Relaxed structures: I4/mcm CuAl2(110) on P63/mmc C(0001)

1 cell of CuAl2(110) on 4 of C(0001), with [1-11] along [11-20]; the film is strained by +2.5% and +0.4% in the plane and −1.1% along its normal. The learned potential PET-MAD placed the film on the substrate, for up to three pairs of terminations. DFT then relaxed up to 6 Å on each side of the interface, with the rest of the substrate held and the rest of the film rigid, and the same atoms of each slab alone.

The interface (12 Al, 32 C and 6 Cu atoms), relaxed in r2SCAN+rVV10:
50
Lattice="4.912 0 0 -2.456 4.2539 0 0 0 38.4" pbc="T T F"
C -0.019 1.413 7.124
C 2.437 1.413 7.124
C 1.209 2.122 7.124
C 3.665 2.122 7.124
C -1.247 3.541 7.124
C 1.209 3.541 7.124
C -0.019 4.249 7.124
C 2.437 4.249 7.124
C 1.222 0.707 10.627
C 3.678 0.707 10.627
C 1.222 2.125 10.627
C 3.678 2.125 10.627
C -0.006 2.834 10.627
C 2.45 2.834 10.627
C -0.006 4.252 10.627
C 2.45 4.252 10.627
C 0.022 0.037 14.019
C 2.478 0.037 14.018
C 0.02 1.456 14.019
C 2.476 1.456 14.018
C -1.206 2.164 14.019
C 1.25 2.164 14.018
C -1.208 3.583 14.019
C 1.248 3.583 14.018
C 0.018 0.058 17.372
C 2.474 0.058 17.37
C 1.248 0.766 17.372
C 3.705 0.764 17.372
C -1.209 2.185 17.373
C 1.246 2.185 17.37
C 0.022 2.894 17.368
C 2.475 2.894 17.372
Al -1.247 2.177 20.577
Cu 2.437 0.051 20.995
Cu 1.209 2.177 21.002
Al -0.018 0.051 21.657
Al 2.463 1.492 23.09
Al -0.042 2.868 23.091
Al -0.014 0.057 24.428
Cu 2.441 0.056 25.158
Cu 1.214 2.184 25.162
Al -1.243 2.182 25.888
Al 1.166 0.738 27.218
Al 1.264 3.635 27.219
Al -1.246 2.185 28.607
Cu 2.438 0.057 29.3
Cu 1.209 2.185 29.298
Al -0.017 0.056 30.067
Al 2.469 1.498 31.404
Al -0.056 2.871 31.403

The strained slab of I4/mcm CuAl2(110) alone (12 Al and 6 Cu atoms), relaxed in r2SCAN+rVV10:
18
Lattice="4.912 0 0 -2.456 4.2539 0 0 0 24" pbc="T T F"
Al -1.244 2.186 6.557
Cu 2.44 0.059 6.991
Cu 1.212 2.187 6.995
Al -0.016 0.06 7.667
Al 2.467 1.498 9.079
Al -0.043 2.873 9.079
Al -0.015 0.06 10.424
Cu 2.44 0.059 11.147
Cu 1.213 2.187 11.149
Al -1.244 2.186 11.874
Al 1.165 0.742 13.204
Al 1.263 3.638 13.205
Al -1.247 2.188 14.593
Cu 2.437 0.06 15.286
Cu 1.208 2.188 15.284
Al -0.018 0.06 16.053
Al 2.468 1.502 17.39
Al -0.057 2.875 17.389

The interface (12 Al, 32 C and 6 Cu atoms), relaxed in r2SCAN+rVV10:
50
Lattice="4.912 0 0 -2.456 4.2539 0 0 0 38.4" pbc="T T F"
C -0.019 1.413 6.994
C 2.437 1.413 6.994
C 1.209 2.122 6.994
C 3.665 2.122 6.994
C -1.247 3.541 6.994
C 1.209 3.541 6.994
C -0.019 4.249 6.994
C 2.437 4.249 6.994
C 1.222 0.707 10.498
C 3.678 0.707 10.498
C 1.222 2.125 10.497
C 3.678 2.125 10.497
C -0.006 2.834 10.498
C 2.45 2.834 10.498
C -0.006 4.252 10.497
C 2.45 4.252 10.497
C -0.05 1.389 13.9
C 2.406 1.389 13.9
C 1.18 2.097 13.9
C 3.636 2.097 13.9
C -1.278 3.516 13.9
C 1.178 3.516 13.9
C -0.048 4.224 13.9
C 2.408 4.224 13.9
C 1.165 0.663 17.239
C 3.62 0.663 17.243
C 1.163 2.083 17.24
C 3.618 2.083 17.24
C -0.064 2.79 17.239
C 2.393 2.791 17.238
C -0.066 4.209 17.239
C 2.391 4.209 17.24
Al 3.638 0.694 20.774
Al 1.128 2.029 20.769
Al -1.304 3.49 22.086
Cu 2.38 1.363 22.876
Cu 1.151 3.489 22.863
Al -0.076 1.363 23.54
Al 2.43 2.812 24.944
Al -0.127 4.168 24.943
Al -0.076 1.363 26.262
Cu 2.379 1.363 27.001
Cu 1.151 3.49 27
Al -1.304 3.49 27.727
Al 3.633 0.669 29.059
Al 1.122 2.053 29.059
Al -1.306 3.492 30.469
Cu 2.38 1.363 31.148
Cu 1.15 3.489 31.146
Al -0.076 1.363 31.528

The strained slab of I4/mcm CuAl2(110) alone (12 Al and 6 Cu atoms), relaxed in r2SCAN+rVV10:
18
Lattice="4.912 0 0 -2.456 4.2539 0 0 0 24" pbc="T T F"
Al 3.627 0.697 6.612
Al 1.121 2.026 6.612
Al -1.308 3.489 7.964
Cu 2.376 1.362 8.727
Cu 1.149 3.489 8.718
Al -0.08 1.362 9.402
Al 2.429 2.807 10.804
Al -0.127 4.169 10.805
Al -0.073 1.359 12.125
Cu 2.381 1.359 12.865
Cu 1.153 3.486 12.863
Al -1.301 3.486 13.59
Al 3.635 0.665 14.923
Al 1.125 2.049 14.923
Al -1.303 3.488 16.332
Cu 2.382 1.359 17.012
Cu 1.153 3.485 17.01
Al -0.074 1.358 17.392
